Relaxed point defects in ZnSiO3 (R-3)

Each is one defect in a periodic cell, named by the atoms that it adds and removes. Nearby atoms may have rearranged, and its site needn't be the most stable one. Unless it was free, the lattice is the bulk crystal's, which may come from another functional.

F in place of one O atom (FO113Si38Zn38, charge +1), relaxed in r2SCAN:
190
Lattice="7.1219 9.5943 4.5913 11.8698 -1.3706 -4.5913 -4.7479 10.9649 -4.5913" pbc="T T T"
O 7.724 8.229 -7.855
O 5.571 9.804 -7.916
O 8.065 10.776 -7.78
Si 7.014 9.593 -7.056
Si 9.51 5.503 -6.975
Si 2.376 9.606 -6.973
Si 9.508 13.741 -6.981
Si 9.577 11.05 -6.866
Si 7.142 6.871 -6.791
Si 4.731 10.986 -6.795
O 8.919 4.175 -5.889
O 6.206 5.676 -5.891
O 10.948 5.668 -5.887
O 3.896 6.671 -5.895
O 8.646 6.685 -5.897
O 1.798 8.274 -5.89
O 6.582 8.314 -5.889
O 3.835 9.765 -5.899
O 1.52 10.777 -5.894
O 6.29 10.751 -5.915
O 11.02 10.802 -5.918
O 4.179 12.381 -5.886
O 8.937 12.367 -5.917
O 6.207 13.868 -5.887
O 10.948 13.881 -5.907
O 8.641 14.88 -5.889
F 8.705 9.766 -5.794
Zn 7.117 4.127 -5.067
Zn 11.886 4.13 -5.06
Zn 0.005 8.237 -5.062
Zn 4.753 8.227 -5.058
Zn 2.384 12.346 -5.062
Zn 7.143 12.34 -5.066
Zn 11.888 12.363 -5.059
Zn 9.497 16.455 -5.057
Zn 9.611 8.082 -4.927
Zn 11.84 17.804 -4.156
Zn 11.89 1.373 -4.11
Zn 9.5 5.432 -4.102
Zn 4.751 5.495 -4.11
Zn -2.361 9.609 -4.131
Zn 2.379 9.603 -4.114
Zn 11.9 9.612 -4.101
Zn 4.76 13.719 -4.107
Zn 9.506 13.726 -4.11
Zn 7.082 9.577 -4.04
O 8.044 -0.141 -3.278
O 10.095 1.334 -3.275
O 8.001 2.95 -3.279
O 12.744 2.944 -3.28
O 3.242 2.952 -3.288
O 10.443 3.941 -3.277
O 5.69 3.961 -3.29
O 12.46 5.448 -3.275
O 2.962 5.458 -3.285
O 7.714 5.457 -3.279
O 10.359 7.035 -3.261
O 0.868 7.067 -3.283
O 5.62 7.069 -3.286
O -1.438 8.086 -3.28
O 3.305 8.072 -3.28
O 8.067 8.066 -3.282
O 12.798 8.065 -3.279
O 0.589 9.576 -3.281
O 5.308 9.567 -3.282
O 10.093 9.551 -3.286
O 14.827 9.574 -3.286
O -1.511 11.185 -3.279
O 3.237 11.178 -3.279
O 7.994 11.159 -3.308
O 12.742 11.189 -3.29
O 0.934 12.19 -3.286
O 5.684 12.175 -3.291
O 10.433 12.185 -3.294
O -1.78 13.706 -3.33
O 2.965 13.684 -3.286
O 7.711 13.673 -3.29
O 12.465 13.694 -3.284
O 5.62 15.288 -3.28
O 10.374 15.297 -3.287
O 15.12 15.307 -3.283
O 3.313 16.299 -3.278
O 8.059 16.293 -3.283
O 12.816 16.323 -3.276
O 10.079 17.795 -3.281
Si 9.508 2.747 -2.375
Si 4.759 2.754 -2.397
Si 2.379 6.865 -2.384
Si 7.125 6.859 -2.375
Si 11.885 6.853 -2.369
Si 0.016 10.981 -2.382
Si 4.745 10.98 -2.378
Si 9.507 10.973 -2.393
Si 14.251 10.984 -2.386
Si 2.382 15.09 -2.384
Si 7.13 15.086 -2.383
Si 11.883 15.099 -2.383
Si 2.382 4.128 -2.208
Si 7.135 4.121 -2.202
Si 11.877 4.115 -2.195
Si 0.011 8.24 -2.208
Si 4.746 8.234 -2.195
Si 9.503 8.23 -2.169
Si 14.248 8.238 -2.204
Si 7.125 12.344 -2.21
Si 2.38 12.355 -2.205
Si 11.877 12.355 -2.206
Si 4.759 16.459 -2.197
Si 9.502 16.461 -2.2
O 4.186 1.422 -1.309
O 1.451 2.92 -1.296
O 6.204 2.913 -1.308
O -0.857 3.932 -1.299
O 3.895 3.924 -1.314
O 8.645 3.921 -1.301
O 1.799 5.533 -1.304
O 6.545 5.529 -1.304
O 11.297 5.523 -1.296
O 16.04 5.536 -1.305
O 3.825 7.027 -1.3
O 8.571 7.024 -1.291
O 13.326 7.025 -1.299
O 1.515 8.039 -1.302
O 6.266 8.042 -1.308
O 11.015 8.03 -1.295
O 15.759 8.04 -1.305
O 4.169 9.646 -1.296
O 8.917 9.645 -1.306
O 13.665 9.648 -1.308
O -0.576 9.655 -1.305
O 1.448 11.148 -1.298
O 6.202 11.134 -1.312
O 10.949 11.138 -1.315
O 15.693 11.149 -1.303
O 8.639 12.143 -1.322
O 3.891 12.152 -1.304
O 13.386 12.153 -1.306
O 1.799 13.76 -1.307
O 6.546 13.752 -1.309
O 11.299 13.762 -1.306
O 8.578 15.246 -1.305
O 3.827 15.253 -1.298
O 1.515 16.26 -1.304
O 6.269 16.258 -1.299
O 4.174 17.871 -1.298
O 6.2 19.369 -1.301
Zn 2.398 1.381 -0.538
Zn 4.752 5.493 -0.476
Zn 9.506 5.487 -0.457
Zn 2.377 9.61 -0.474
Zn 7.125 9.611 -0.46
Zn 11.877 9.61 -0.471
Zn 16.613 9.617 -0.489
Zn 4.756 13.718 -0.467
Zn 9.506 13.712 -0.476
Zn 2.377 17.824 -0.488
Zn 4.786 2.763 0.448
Zn 2.375 6.875 0.472
Zn 7.135 6.863 0.484
Zn 11.878 6.864 0.484
Zn 4.748 10.984 0.479
Zn 9.497 10.979 0.468
Zn 14.249 10.986 0.466
Zn 2.389 15.1 0.476
Zn 7.132 15.089 0.475
O 5.62 4.329 1.305
O 3.31 5.346 1.304
O 5.34 6.835 1.307
O 10.087 6.828 1.313
O 3.242 8.441 1.306
O 7.992 8.439 1.313
O 12.737 8.435 1.309
O 10.427 9.449 1.31
O 5.681 9.455 1.313
O 7.711 10.945 1.318
O 12.461 10.94 1.299
O 5.617 12.55 1.313
O 3.311 13.567 1.31
O 8.057 13.556 1.31
O 5.34 15.058 1.314
Si 4.753 8.241 2.2
Si 9.505 8.236 2.205
Si 7.126 12.356 2.211
Si 4.758 5.5 2.382
Si 7.126 9.61 2.39
Si 11.882 9.606 2.382
Si 4.756 13.727 2.39
O 6.201 8.401 3.289
O 8.635 9.407 3.296
O 6.553 11.02 3.306

F in place of one O atom (FO47Si16Zn16, charge +1), loosely relaxed in HSE06:
80
Lattice="-4.7479 -8.2237 0 -9.4959 0 0 -4.7479 -2.7412 -9.1826" pbc="T T T"
Zn -7.155 -4.122 -8.757
Zn -14.206 -8.187 -8.727
Zn -9.477 -8.223 -8.696
Zn -11.861 -4.099 -8.715
O -13.318 -9.727 -7.875
O -16.021 -8.207 -7.915
O -11.274 -8.243 -7.858
O -13.362 -6.614 -7.872
O -8.618 -6.627 -7.876
O -10.927 -5.624 -7.878
O -6.171 -5.597 -7.875
O -8.913 -4.123 -7.87
O -11.009 -2.504 -7.872
O -6.297 -2.519 -7.909
O -8.552 -9.774 -7.776
O -13.643 -4.098 -7.847
Si -11.851 -6.826 -6.974
Si -7.104 -6.804 -6.982
Si -9.482 -2.722 -6.975
Si -4.852 -2.738 -7.049
Si -16.538 -9.495 -6.873
Si -11.886 -9.557 -6.799
Si -14.22 -5.455 -6.797
Si -9.488 -5.456 -6.806
O -15.101 -9.759 -5.927
O -10.335 -9.804 -5.92
O -12.441 -8.158 -5.887
O -7.675 -8.176 -5.919
O -15.161 -6.655 -5.909
O -10.412 -6.664 -5.901
O -12.721 -5.655 -5.903
O -7.976 -5.664 -5.909
O -10.07 -4.045 -5.899
O -5.289 -4.017 -5.889
O -8.042 -2.551 -5.9
F -12.678 -2.561 -5.811
Zn -14.252 -8.199 -5.059
Zn -9.479 -8.21 -5.087
Zn -7.12 -4.099 -5.07
Zn -11.761 -4.258 -4.935
Zn -11.884 -6.928 -4.103
Zn -7.121 -6.859 -4.109
Zn -9.475 -2.744 -4.099
Zn -4.801 -2.781 -4.038
O -10.943 -8.429 -3.283
O -6.196 -8.408 -3.29
O -13.673 -6.906 -3.272
O -8.923 -6.921 -3.303
O -11.027 -5.326 -3.267
O -6.265 -5.292 -3.28
O -8.585 -4.305 -3.279
O -3.821 -4.3 -3.272
O -11.289 -2.815 -3.292
O -6.582 -2.804 -3.285
O -8.636 -1.173 -3.274
O -3.885 -1.203 -3.309
Si -9.5 -5.517 -2.39
Si -4.763 -5.505 -2.373
Si -7.135 -1.395 -2.374
Si -2.376 -1.397 -2.403
Si -9.503 -8.256 -2.225
Si -14.257 -8.24 -2.204
Si -11.884 -4.133 -2.182
Si -7.143 -4.133 -2.202
O -7.994 -8.456 -1.336
O -12.743 -8.446 -1.298
O -10.07 -6.847 -1.327
O -5.336 -6.837 -1.297
O -12.818 -5.335 -1.284
O -8.065 -5.342 -1.307
O -10.371 -4.345 -1.311
O -5.628 -4.335 -1.313
O -7.718 -2.723 -1.304
O -2.964 -2.723 -1.316
O -10.436 -1.228 -1.314
O -5.684 -1.235 -1.312
Zn -11.848 -6.872 -0.543
Zn -7.138 -6.878 -0.496
Zn -9.512 -2.762 -0.49
Zn -4.766 -2.769 -0.476

F in place of one O atom (FO47Si16Zn16, atomic moments summing to 0.7 μB), loosely relaxed in HSE06:
80
Lattice="-4.7479 -8.2237 0 -9.4959 0 0 -4.7479 -2.7412 -9.1826" pbc="T T T"
Zn -7.152 -4.125 -8.755
Zn -14.208 -8.186 -8.725
Zn -9.47 -8.222 -8.693
Zn -11.855 -4.095 -8.714
O -13.313 -9.728 -7.882
O -16.019 -8.205 -7.913
O -11.274 -8.239 -7.869
O -13.356 -6.615 -7.875
O -8.61 -6.626 -7.879
O -10.922 -5.625 -7.882
O -6.169 -5.601 -7.878
O -13.643 -4.097 -7.858
O -8.912 -4.12 -7.876
O -10.999 -2.506 -7.872
O -6.293 -2.519 -7.921
O -8.547 -9.779 -7.782
Si -4.852 -2.736 -7.056
Si -11.846 -6.826 -6.977
Si -7.101 -6.804 -6.981
Si -9.476 -2.718 -6.977
Si -16.533 -9.498 -6.872
Si -11.882 -9.554 -6.811
Si -14.217 -5.454 -6.807
Si -9.48 -5.456 -6.813
O -15.09 -9.753 -5.931
O -10.337 -9.798 -5.938
O -12.435 -8.158 -5.894
O -7.668 -8.175 -5.92
O -10.408 -6.66 -5.907
O -15.157 -6.649 -5.913
O -12.72 -5.655 -5.915
O -7.972 -5.661 -5.914
O -10.059 -4.046 -5.906
O -5.282 -4.017 -5.901
O -8.036 -2.546 -5.912
F -12.653 -2.538 -5.815
Zn -14.244 -8.194 -5.066
Zn -9.477 -8.213 -5.094
Zn -7.113 -4.094 -5.078
Zn -11.759 -4.255 -4.946
Zn -11.877 -6.924 -4.103
Zn -7.118 -6.86 -4.11
Zn -9.476 -2.744 -4.102
Zn -4.79 -2.783 -4.042
O -10.939 -8.43 -3.284
O -6.194 -8.409 -3.289
O -13.669 -6.905 -3.275
O -8.919 -6.918 -3.302
O -11.02 -5.324 -3.267
O -6.259 -5.296 -3.277
O -8.581 -4.306 -3.279
O -3.818 -4.305 -3.266
O -11.285 -2.812 -3.284
O -6.577 -2.803 -3.284
O -8.63 -1.177 -3.274
O -3.878 -1.202 -3.302
Si -9.497 -5.516 -2.388
Si -4.759 -5.505 -2.371
Si -7.13 -1.395 -2.374
Si -2.372 -1.395 -2.399
Si -9.497 -8.253 -2.229
Si -14.253 -8.24 -2.212
Si -11.879 -4.132 -2.186
Si -7.139 -4.134 -2.209
O -7.992 -8.453 -1.336
O -12.742 -8.446 -1.307
O -10.064 -6.847 -1.327
O -5.33 -6.838 -1.302
O -12.812 -5.332 -1.285
O -8.062 -5.338 -1.308
O -10.369 -4.345 -1.312
O -5.628 -4.335 -1.316
O -7.71 -2.725 -1.308
O -2.958 -2.722 -1.313
O -10.432 -1.222 -1.316
O -5.68 -1.229 -1.314
Zn -11.848 -6.873 -0.541
Zn -7.133 -6.875 -0.503
Zn -9.505 -2.76 -0.497
Zn -4.764 -2.769 -0.483
